Relaxed structures from a DFT study of Al substituting for Ru at the Σ5 (210)[001] symmetric tilt grain boundary in CsCl-type RuAl

They can include metastable forms and reference structures, such as a clean host or a free molecule. Learned potentials proposed many of the starting structures, and made any amorphous part.

A bicrystal and its third vector (102 Al and 102 Ru atoms), relaxed in r2SCAN:
204
Lattice="8.9491 0 0 0 13.3405 0 0 0 23.11" pbc="T T T"
Al 1.492 8.793 0.237
Al 4.475 8.793 0.237
Al 7.458 8.793 0.237
Ru 0 10.866 0.197
Ru 2.983 10.866 0.197
Ru 5.966 10.866 0.197
Al 1.492 2.015 0.323
Al 4.475 2.015 0.323
Al 7.458 2.015 0.323
Ru 0 4.004 0.521
Ru 2.983 4.004 0.521
Ru 5.966 4.004 0.521
Al 1.492 5.799 1.624
Al 4.475 5.799 1.624
Al 7.458 5.799 1.624
Al 1.492 12.457 1.631
Al 4.475 12.457 1.631
Al 7.458 12.457 1.631
Ru 0 1.165 2.048
Ru 2.983 1.165 2.048
Ru 5.966 1.165 2.048
Ru 0 7.881 1.979
Ru 2.983 7.881 1.979
Ru 5.966 7.881 1.979
Al 1.492 3.217 2.712
Al 4.475 3.217 2.712
Al 7.458 3.217 2.712
Al 1.492 9.859 2.734
Al 4.475 9.859 2.734
Al 7.458 9.859 2.734
Ru 0 5.165 3.463
Ru 2.983 5.165 3.463
Ru 5.966 5.165 3.463
Ru 0 11.795 3.462
Ru 2.983 11.795 3.462
Ru 5.966 11.795 3.462
Al 1.492 0.492 4.092
Al 4.475 0.492 4.092
Al 7.458 0.492 4.092
Al 1.492 7.201 4.052
Al 4.475 7.201 4.052
Al 7.458 7.201 4.052
Ru 0 2.487 4.704
Ru 2.983 2.487 4.704
Ru 5.966 2.487 4.704
Ru 0 9.166 4.723
Ru 2.983 9.166 4.723
Ru 5.966 9.166 4.723
Al 1.492 4.458 5.446
Al 4.475 4.458 5.446
Al 7.458 4.458 5.446
Al 1.492 11.107 5.521
Al 4.475 11.107 5.521
Al 7.458 11.107 5.521
Ru 0 6.508 6.048
Ru 2.983 6.508 6.048
Ru 5.966 6.508 6.048
Ru 0 13.132 6.074
Ru 2.983 13.132 6.074
Ru 5.966 13.132 6.074
Al 1.492 1.819 6.698
Al 4.475 1.819 6.698
Al 7.458 1.819 6.698
Al 1.492 8.496 6.706
Al 4.475 8.496 6.706
Al 7.458 8.496 6.706
Ru 0 3.8 7.437
Ru 2.983 3.8 7.437
Ru 5.966 3.8 7.437
Ru 0 10.401 7.553
Ru 2.983 10.401 7.553
Ru 5.966 10.401 7.553
Al 1.492 5.828 7.962
Al 4.475 5.828 7.962
Al 7.458 5.828 7.962
Al 1.492 12.485 8.035
Al 4.475 12.485 8.035
Al 7.458 12.485 8.035
Ru 0 1.168 8.723
Ru 2.983 1.168 8.723
Ru 5.966 1.168 8.723
Ru 0 7.788 8.811
Ru 2.983 7.788 8.811
Ru 5.966 7.788 8.811
Al 1.492 3.079 9.459
Al 4.475 3.079 9.459
Al 7.458 3.079 9.459
Al 1.492 9.71 9.69
Al 4.475 9.71 9.69
Al 7.458 9.71 9.69
Ru 0 5.176 9.94
Ru 2.983 5.176 9.94
Ru 5.966 5.176 9.94
Ru 0 11.844 10.045
Ru 2.983 11.844 10.045
Ru 5.966 11.844 10.045
Al 1.492 0.55 10.591
Al 4.475 0.55 10.591
Al 7.458 0.55 10.591
Ru 1.492 7.139 10.788
Ru 4.475 7.139 10.788
Ru 7.458 7.139 10.788
Ru 0 2.475 11.752
Ru 2.983 2.475 11.752
Ru 5.966 2.475 11.752
Al 1.492 4.547 11.792
Al 4.475 4.547 11.792
Al 7.458 4.547 11.792
Al 1.492 11.326 11.878
Al 4.475 11.326 11.878
Al 7.458 11.326 11.878
Ru 0 9.337 12.076
Ru 2.983 9.337 12.076
Ru 5.966 9.337 12.076
Al 1.492 0.883 13.186
Al 4.475 0.883 13.186
Al 7.458 0.883 13.186
Al 1.492 7.541 13.179
Al 4.475 7.541 13.179
Al 7.458 7.541 13.179
Ru 0 5.46 13.534
Ru 2.983 5.46 13.534
Ru 5.966 5.46 13.534
Ru 0 12.176 13.603
Ru 2.983 12.176 13.603
Ru 5.966 12.176 13.603
Al 1.492 3.482 14.289
Al 4.475 3.482 14.289
Al 7.458 3.482 14.289
Al 1.492 10.123 14.267
Al 4.475 10.123 14.267
Al 7.458 10.123 14.267
Ru 0 1.546 15.017
Ru 2.983 1.546 15.017
Ru 5.966 1.546 15.017
Ru 0 8.176 15.018
Ru 2.983 8.176 15.018
Ru 5.966 8.176 15.018
Al 1.492 6.139 15.607
Al 4.475 6.139 15.607
Al 7.458 6.139 15.607
Al 1.492 12.848 15.647
Al 4.475 12.848 15.647
Al 7.458 12.848 15.647
Ru 0 4.174 16.278
Ru 2.983 4.174 16.278
Ru 5.966 4.174 16.278
Ru 0 10.854 16.259
Ru 2.983 10.854 16.259
Ru 5.966 10.854 16.259
Al 1.492 8.883 17.001
Al 4.475 8.883 17.001
Al 7.458 8.883 17.001
Al 1.492 2.233 17.076
Al 4.475 2.233 17.076
Al 7.458 2.233 17.076
Ru 0 0.208 17.629
Ru 2.983 0.208 17.629
Ru 5.966 0.208 17.629
Ru 0 6.833 17.603
Ru 2.983 6.833 17.603
Ru 5.966 6.833 17.603
Al 1.492 4.845 18.261
Al 4.475 4.845 18.261
Al 7.458 4.845 18.261
Al 1.492 11.522 18.253
Al 4.475 11.522 18.253
Al 7.458 11.522 18.253
Ru 0 9.54 18.992
Ru 2.983 9.54 18.992
Ru 5.966 9.54 18.992
Ru 0 2.94 19.108
Ru 2.983 2.94 19.108
Ru 5.966 2.94 19.108
Al 1.492 7.513 19.517
Al 4.475 7.513 19.517
Al 7.458 7.513 19.517
Al 1.492 0.856 19.59
Al 4.475 0.856 19.59
Al 7.458 0.856 19.59
Ru 0 12.173 20.278
Ru 2.983 12.173 20.278
Ru 5.966 12.173 20.278
Ru 0 5.553 20.366
Ru 2.983 5.553 20.366
Ru 5.966 5.553 20.366
Al 1.492 10.261 21.014
Al 4.475 10.261 21.014
Al 7.458 10.261 21.014
Al 1.492 3.631 21.245
Al 4.475 3.631 21.245
Al 7.458 3.631 21.245
Ru 0 8.165 21.495
Ru 2.983 8.165 21.495
Ru 5.966 8.165 21.495
Ru 0 1.497 21.6
Ru 2.983 1.497 21.6
Ru 5.966 1.497 21.6
Al 1.492 12.791 22.146
Al 4.475 12.791 22.146
Al 7.458 12.791 22.146
Ru 1.492 6.201 22.343
Ru 4.475 6.201 22.343
Ru 7.458 6.201 22.343

A bicrystal and its third vector (34 Al and 34 Ru atoms), relaxed in r2SCAN:
68
Lattice="2.983 0 0 0 13.3405 0 0 0 23.1106" pbc="T T T"
Al 1.492 8.793 0.237
Ru 0 10.865 0.197
Al 1.492 2.015 0.323
Ru 0 4.004 0.521
Al 1.492 5.799 1.624
Al 1.492 12.457 1.631
Ru 0 1.165 2.049
Ru 0 7.881 1.98
Al 1.492 3.218 2.712
Al 1.492 9.859 2.734
Ru 0 5.165 3.463
Ru 0 11.795 3.462
Al 1.492 0.492 4.092
Al 1.492 7.201 4.052
Ru 0 2.487 4.704
Ru 0 9.167 4.723
Al 1.492 4.458 5.446
Al 1.492 11.108 5.521
Ru 0 6.508 6.049
Ru 0 13.133 6.075
Al 1.492 1.819 6.698
Al 1.492 8.496 6.706
Ru 0 3.8 7.437
Ru 0 10.401 7.553
Al 1.492 5.828 7.963
Al 1.492 12.485 8.035
Ru 0 1.168 8.723
Ru 0 7.788 8.811
Al 1.492 3.079 9.46
Al 1.492 9.71 9.69
Ru 0 5.176 9.94
Ru 0 11.844 10.045
Al 1.492 0.55 10.591
Ru 1.492 7.14 10.788
Ru 0 2.475 11.752
Al 1.492 4.548 11.792
Al 1.492 11.326 11.879
Ru 0 9.337 12.077
Al 1.492 0.883 13.186
Al 1.492 7.541 13.179
Ru 0 5.46 13.535
Ru 0 12.176 13.604
Al 1.492 3.481 14.289
Al 1.492 10.123 14.267
Ru 0 1.545 15.017
Ru 0 8.176 15.019
Al 1.492 6.139 15.607
Al 1.492 12.848 15.648
Ru 0 4.174 16.278
Ru 0 10.853 16.26
Al 1.492 8.883 17.002
Al 1.492 2.233 17.076
Ru 0 0.208 17.63
Ru 0 6.833 17.604
Al 1.492 4.844 18.261
Al 1.492 11.521 18.253
Ru 0 9.54 18.992
Ru 0 2.94 19.109
Al 1.492 7.513 19.518
Al 1.492 0.855 19.59
Ru 0 12.173 20.278
Ru 0 5.553 20.366
Al 1.492 10.261 21.015
Al 1.492 3.63 21.245
Ru 0 8.164 21.495
Ru 0 1.496 21.601
Al 1.492 12.791 22.146
Ru 1.492 6.201 22.343
